Relaxed crystal structures

Zr3Ta2C2N2 (P-3m1), relaxed in r2SCAN:
{"group": "P-3m1", "cell": {"a": 3.209, "c": 13.002}, "sites": [["Zr", "1a", 0, 0, 0], ["Zr", "2d", "1/3", "2/3", 0.2092], ["Ta", "2d", "1/3", "2/3", 0.5942], ["C", "2c", 0, 0, 0.3163], ["N", "2d", "1/3", "2/3", 0.8994]]}

Ta15CuC8 (P3m1), no spin, relaxed in r2SCAN:
{"group": "P3m1", "cell": {"a": 6.207, "c": 9.838}, "sites": [["C", "1a", 0, 0, 0], ["C", "3d", 0.4956, 0.5044, -0.0048], ["C", "1a", 0, 0, 0.4941], ["C", "3d", 0.4998, 0.5002, 0.4978], ["Cu", "1c", "2/3", "1/3", 0.1291], ["Ta", "3d", 0.1677, 0.8323, 0.1243], ["Ta", "1c", "2/3", "1/3", 0.6249], ["Ta", "3d", 0.1663, 0.8337, 0.6242], ["Ta", "1b", "1/3", "2/3", 0.3694], ["Ta", "3d", 0.8307, 0.1693, 0.3695], ["Ta", "1b", "1/3", "2/3", 0.8653], ["Ta", "3d", 0.8314, 0.1686, 0.875]]}

Zr3Ta8C7 (P-3m1), relaxed in r2SCAN:
{"group": "P-3m1", "cell": {"a": 3.177, "c": 27.906}, "sites": [["C", "1a", 0, 0, 0], ["Ta", "2d", "2/3", "1/3", 0.0441], ["Ta", "2d", "1/3", "2/3", 0.1312], ["C", "2c", 0, 0, 0.1727], ["Zr", "2d", "2/3", "1/3", 0.225], ["C", "2d", "1/3", "2/3", 0.2772], ["Ta", "2c", 0, 0, 0.3188], ["Ta", "2d", "2/3", "1/3", 0.4061], ["C", "2d", "1/3", "2/3", 0.4478], ["Zr", "1b", 0, 0, 0.5]]}

Zr3W2C4 (P-3m1), relaxed in r2SCAN:
{"group": "P-3m1", "cell": {"a": 3.215, "c": 12.834}, "sites": [["Zr", "1a", 0, 0, 0], ["Zr", "2d", "1/3", "2/3", 0.214], ["W", "2d", "1/3", "2/3", 0.5867], ["C", "2c", 0, 0, 0.3283], ["C", "2d", "1/3", "2/3", 0.8918]]}

Zr2Ta3C3N (P3m1), relaxed in r2SCAN:
{"group": "P3m1", "cell": {"a": 3.202, "c": 12.832}, "sites": [["Ta", "1a", 0, 0, 0], ["C", "1c", "2/3", "1/3", 0.0909], ["Zr", "1b", "1/3", "2/3", 0.1984], ["N", "1a", 0, 0, 0.3087], ["Zr", "1c", "2/3", "1/3", 0.4152], ["C", "1b", "1/3", "2/3", 0.5186], ["Ta", "1a", 0, 0, 0.6178], ["C", "1c", "2/3", "1/3", 0.7201], ["Ta", "1b", "1/3", "2/3", 0.8084]]}

Ta7CuC8 (Fm-3m), no spin, relaxed in r2SCAN:
{"group": "Fm-3m", "cell": {"a": 8.915}, "sites": [["Cu", "4a", 0, 0, 0], ["Ta", "4b", 0.5, 0.5, 0.5], ["Ta", "24d", 0, 0.25, 0.25], ["C", "8c", 0.25, 0.25, 0.25], ["C", "24e", 0.2544, 0, 0]]}

Zr3Nb8C7 (P-3m1), relaxed in r2SCAN:
{"group": "P-3m1", "cell": {"a": 3.196, "c": 28.019}, "sites": [["C", "1a", 0, 0, 0], ["Nb", "2d", "2/3", "1/3", 0.0437], ["Nb", "2d", "1/3", "2/3", 0.1321], ["C", "2c", 0, 0, 0.1734], ["Zr", "2d", "2/3", "1/3", 0.2252], ["C", "2d", "1/3", "2/3", 0.2769], ["Nb", "2c", 0, 0, 0.3183], ["Nb", "2d", "2/3", "1/3", 0.4068], ["C", "2d", "1/3", "2/3", 0.4483], ["Zr", "1b", 0, 0, 0.5]]}

Zr3Ta8C7 (P-3m1), relaxed in PBEsol:
{"group": "P-3m1", "cell": {"a": 3.157, "c": 27.749}, "sites": [["C", "1a", 0, 0, 0], ["Ta", "2d", "2/3", "1/3", 0.0441], ["Ta", "2d", "1/3", "2/3", 0.1313], ["C", "2c", 0, 0, 0.1729], ["Zr", "2d", "2/3", "1/3", 0.225], ["C", "2d", "1/3", "2/3", 0.2771], ["Ta", "2c", 0, 0, 0.3188], ["Ta", "2d", "2/3", "1/3", 0.4062], ["C", "2d", "1/3", "2/3", 0.4479], ["Zr", "1b", 0, 0, 0.5]]}

Zr3Ta8C7 (C2/m), relaxed in r2SCAN:
{"group": "C2/m", "cell": {"a": 13.33, "b": 3.197, "c": 13.108, "beta": 117.84}, "sites": [["Zr", "2a", 0, 0, 0], ["Zr", "4i", 0.5468, 0, 0.8121], ["Ta", "4i", 0.184, 0, 0.2684], ["Ta", "4i", 0.3641, 0, 0.5494], ["Ta", "4i", 0.7195, 0, 0.0816], ["Ta", "4i", 0.9121, 0, 0.3753], ["C", "2d", 0, 0.5, 0.5], ["C", "4i", 0.1424, 0, 0.9563], ["C", "4i", 0.9475, 0, 0.6731], ["C", "4i", 0.5978, 0, 0.1455]]}

Zr3Ta8C7 (R-3m), no spin, relaxed in r2SCAN:
{"group": "R-3m", "cell": {"a": 3.185, "c": 84.105}, "sites": [["C", "3a", 0, 0, 0], ["Ta", "6c", 0, 0, 0.3191], ["Ta", "6c", 0, 0, 0.0445], ["C", "6c", 0, 0, 0.2757], ["Zr", "6c", 0, 0, 0.4083], ["C", "6c", 0, 0, 0.0924], ["Ta", "6c", 0, 0, 0.2277], ["Ta", "6c", 0, 0, 0.136], ["C", "6c", 0, 0, 0.1841], ["Zr", "3b", 0, 0, 0.5]]}
